Relaxed structures: R-3m Ca2AsI(10-14) on Fd-3m Si(110)

3 cells of Ca2AsI(10-14) on 6 of Si(110), with [20-2-1] along [1-1-1]; the film is strained by +5.0% and +1.4% in the plane and −1.4% along its normal. The learned potential PET-MAD placed the film on the substrate, for up to three pairs of terminations. DFT then relaxed up to 6 Å on each side of the interface, with the rest of the substrate held and the rest of the film rigid, and the same atoms of each slab alone.

The interface (18 As, 36 Ca, 12 H, 18 I and 144 Si atoms), relaxed in r2SCAN+rVV10:
228
Lattice="7.6806 5.431 0 -7.6806 10.862 0 0 0 53.76" pbc="T T F"
H 0.008 2.223 6.708
H -1.909 4.58 6.708
H 1.932 4.58 6.708
H 5.772 4.58 6.708
H -3.832 7.654 6.708
H 0.008 7.654 6.708
H 3.848 7.654 6.708
H -5.749 10.012 6.708
H -1.909 10.011 6.708
H 1.932 10.011 6.708
H -3.832 13.085 6.708
H 0.008 13.085 6.708
Si 0.008 1.355 7.925
Si -1.913 5.451 7.924
Si 1.927 5.451 7.924
Si 5.768 5.451 7.924
Si -3.832 6.786 7.925
Si 0.008 6.786 7.925
Si 3.849 6.786 7.925
Si -5.753 10.882 7.924
Si -1.913 10.882 7.924
Si 1.928 10.882 7.924
Si -3.832 12.217 7.925
Si 0.008 12.217 7.925
Si 0.006 2.723 9.825
Si 3.846 2.723 9.825
Si -1.913 4.077 9.823
Si 1.927 4.077 9.823
Si 5.767 4.077 9.823
Si -3.834 8.154 9.825
Si 0.006 8.154 9.825
Si 3.846 8.154 9.825
Si -5.754 9.508 9.823
Si -1.914 9.508 9.823
Si 1.927 9.508 9.823
Si 0.006 13.585 9.825
Si 0.004 1.359 11.737
Si -1.918 5.435 11.738
Si 1.922 5.435 11.738
Si 5.763 5.435 11.738
Si -3.836 6.79 11.737
Si 0.004 6.79 11.737
Si 3.844 6.79 11.737
Si -5.758 10.866 11.738
Si -1.918 10.866 11.738
Si 1.922 10.866 11.738
Si -3.836 12.221 11.737
Si 0.004 12.221 11.737
Si 0 2.716 13.652
Si 3.84 2.716 13.652
Si -1.92 4.073 13.652
Si 1.92 4.073 13.652
Si 5.76 4.073 13.652
Si -3.84 8.147 13.652
Si 0 8.146 13.652
Si 3.84 8.146 13.652
Si -5.76 9.504 13.652
Si -1.92 9.504 13.652
Si 1.92 9.504 13.652
Si 0 13.578 13.652
Si 0 1.358 15.572
Si -1.92 5.431 15.572
Si 1.92 5.431 15.572
Si 5.76 5.431 15.572
Si -3.84 6.789 15.572
Si 0 6.789 15.572
Si 3.84 6.789 15.572
Si -5.76 10.862 15.572
Si -1.92 10.862 15.572
Si 1.92 10.862 15.572
Si -3.84 12.22 15.572
Si 0 12.22 15.572
Si 0 2.716 17.492
Si 3.84 2.715 17.492
Si -1.92 4.073 17.492
Si 1.92 4.073 17.492
Si 5.76 4.073 17.492
Si -3.84 8.147 17.492
Si 0 8.146 17.492
Si 3.84 8.146 17.492
Si -5.76 9.504 17.492
Si -1.92 9.504 17.492
Si 1.92 9.504 17.492
Si 0 13.578 17.492
Si 0 1.358 19.412
Si -1.92 5.431 19.412
Si 1.92 5.431 19.412
Si 5.76 5.431 19.412
Si -3.84 6.789 19.412
Si 0 6.789 19.412
Si 3.84 6.789 19.412
Si -5.76 10.862 19.412
Si -1.92 10.862 19.412
Si 1.92 10.862 19.412
Si -3.84 12.22 19.412
Si 0 12.22 19.412
Si 0 2.716 21.332
Si 3.84 2.715 21.332
Si -1.92 4.073 21.332
Si 1.92 4.073 21.332
Si 5.76 4.073 21.332
Si -3.84 8.147 21.332
Si 0 8.146 21.332
Si 3.84 8.146 21.332
Si -5.76 9.504 21.332
Si -1.92 9.504 21.332
Si 1.92 9.504 21.332
Si 0 13.578 21.332
Si 0 1.358 23.252
Si -1.92 5.431 23.252
Si 1.92 5.431 23.252
Si 5.76 5.431 23.252
Si -3.84 6.789 23.252
Si 0 6.789 23.252
Si 3.84 6.789 23.252
Si -5.76 10.862 23.252
Si -1.92 10.862 23.252
Si 1.92 10.862 23.252
Si -3.84 12.22 23.252
Si 0 12.22 23.252
Si 0.003 2.754 25.128
Si -1.916 9.478 25.149
Si -1.93 4.087 25.163
Si 1.938 4.071 25.161
Si -3.842 8.132 25.183
Si 0.009 8.146 25.16
Si 3.827 8.166 25.194
Si -5.758 9.485 25.17
Si 1.912 9.528 25.218
Si 0.02 13.532 25.247
Si -3.828 13.568 25.179
Si -1.902 14.91 25.166
Si 0.004 1.396 27.012
Si 5.735 5.494 27.006
Si -1.895 5.431 27.086
Si 1.888 5.498 27.052
Si -3.838 6.742 27.133
Si -0.015 6.833 27.092
Si 3.824 6.806 27.132
Si -1.875 10.756 27.098
Si -5.774 10.87 27.059
Si -3.785 12.102 27.054
Si 1.944 10.803 27.235
Si 0.003 12.141 27.22
Si 3.965 3.004 28.528
Si 1.842 3.811 28.624
Si -3.819 8.546 28.59
Si -1.828 3.975 28.885
Si 5.8 4.278 29.015
Si -5.848 9.63 29.049
Si -0.077 13.683 29.02
Si -0.021 2.525 29.07
Si -0.008 8.051 29.069
Si -1.823 9.577 29.126
Si 3.941 8.042 29.161
Si 1.944 9.402 29.182
Ca 7.353 5.893 31.147
As 4.322 6.911 31.288
As 1.854 10.466 31.349
Ca -5.452 7.984 31.464
As -0.655 13.761 31.455
Ca 3.974 3.867 31.643
Ca -2.871 4.444 31.588
Ca 1.389 7.423 31.72
Ca -1.188 10.923 31.723
I -4.499 11.571 31.825
I 0.559 4.343 31.979
I -2.295 7.554 32.035
Ca 4.24 6.76 34.363
Ca 1.663 10.302 34.402
Ca -0.849 13.901 34.422
I -0.044 0.957 34.55
As 4.033 3.857 34.621
As 1.41 7.444 34.674
I -5.223 8.224 34.716
As -1.161 11.004 34.663
I -2.626 4.537 34.778
Ca 1.175 4.519 34.914
Ca -1.438 8.102 34.925
Ca -4.002 11.776 34.862
Ca 3.707 3.612 37.554
Ca 1.147 7.233 37.554
Ca -1.413 10.854 37.554
I 4.681 7.023 37.749
I 2.121 10.644 37.749
I -0.439 14.265 37.749
As 0.84 4.305 37.75
As -1.72 7.926 37.75
As -4.28 11.547 37.75
Ca 0.533 1.374 37.944
Ca -2.027 4.994 37.944
Ca -4.587 8.615 37.944
Ca 0.599 4.13 40.639
Ca -1.961 7.751 40.639
Ca -4.521 11.371 40.639
As 0.292 1.202 40.835
I 4.133 3.92 40.834
As -2.268 4.823 40.835
I 1.573 7.541 40.834
As -4.829 8.444 40.835
I -0.987 11.162 40.834
Ca 5.105 7.322 41.029
Ca 2.545 10.943 41.029
Ca -0.015 14.564 41.029
Ca 0.066 1.039 43.751
Ca -2.494 4.659 43.751
Ca -5.054 8.28 43.751
I 1.036 4.451 43.856
As 4.881 7.161 43.904
I -1.524 8.071 43.856
As 2.321 10.781 43.904
I -4.084 11.692 43.856
As -0.24 14.402 43.904
Ca 4.577 4.23 44.081
Ca 2.017 7.851 44.081
Ca -0.543 11.471 44.081
Ca 4.603 6.963 46.769
Ca 2.042 10.584 46.769
Ca -0.518 14.205 46.769
I 0.558 1.399 47.032
As 4.307 4.04 46.982
Ca 1.532 4.794 46.991
I -2.002 5.02 47.032
As 1.747 7.661 46.982
Ca -1.028 8.415 46.991
I -4.563 8.641 47.032
As -0.813 11.282 46.982
Ca -3.588 12.035 46.991

The strained slab of R-3m Ca2AsI(10-14) alone (18 As, 36 Ca and 18 I atoms), relaxed in r2SCAN+rVV10:
72
Lattice="7.6806 5.431 0 -7.6806 10.862 0 0 0 28.8" pbc="T T F"
Ca -0.35 0.654 6.716
I 0.614 4.058 6.658
Ca -2.91 4.275 6.716
As 4.559 6.841 6.709
I -1.946 7.678 6.658
Ca -5.47 7.896 6.716
As 1.999 10.461 6.709
I -4.506 11.299 6.658
As -0.562 14.082 6.709
Ca 4.271 3.922 6.925
Ca 1.711 7.542 6.925
Ca -0.849 11.163 6.925
Ca 4.272 6.637 9.607
Ca 1.711 10.258 9.607
Ca -0.849 13.878 9.607
I 0.145 1.006 9.838
As 3.978 3.714 9.783
I -2.416 4.626 9.838
As 1.418 7.334 9.783
I -4.976 8.247 9.838
As -1.142 10.955 9.783
Ca 1.12 4.408 9.946
Ca -1.44 8.029 9.946
Ca -4.001 11.649 9.946
Ca 3.751 3.548 12.662
Ca 1.191 7.169 12.662
Ca -1.369 10.79 12.662
As 0.884 4.241 12.858
I 4.725 6.959 12.857
As -1.676 7.862 12.858
I 2.165 10.58 12.857
As -4.237 11.483 12.858
I -0.395 14.201 12.857
Ca 0.577 1.31 13.052
Ca -1.983 4.93 13.052
Ca -4.543 8.551 13.052
Ca 0.643 4.066 15.747
Ca -1.917 7.687 15.747
Ca -4.478 11.307 15.747
As 0.336 1.138 15.943
I 4.177 3.856 15.942
As -2.224 4.759 15.943
I 1.617 7.477 15.942
As -4.785 8.38 15.943
I -0.944 11.098 15.942
Ca 5.149 7.258 16.137
Ca 2.589 10.879 16.137
Ca 0.029 14.5 16.137
Ca 0.11 0.975 18.859
Ca -2.45 4.595 18.859
Ca -5.011 8.216 18.859
I 1.08 4.387 18.965
As 4.925 7.097 19.013
I -1.48 8.007 18.965
As 2.364 10.717 19.013
I -4.04 11.628 18.965
As -0.196 14.338 19.013
Ca 4.621 4.166 19.189
Ca 2.061 7.787 19.189
Ca -0.499 11.407 19.189
Ca 4.647 6.899 21.877
Ca 2.086 10.52 21.877
Ca -0.474 14.141 21.877
I 0.602 1.335 22.14
As 4.351 3.977 22.09
Ca 1.576 4.73 22.1
I -1.959 4.956 22.14
As 1.791 7.597 22.09
Ca -0.984 8.351 22.1
I -4.519 8.577 22.14
As -0.769 11.218 22.09
Ca -3.544 11.971 22.1
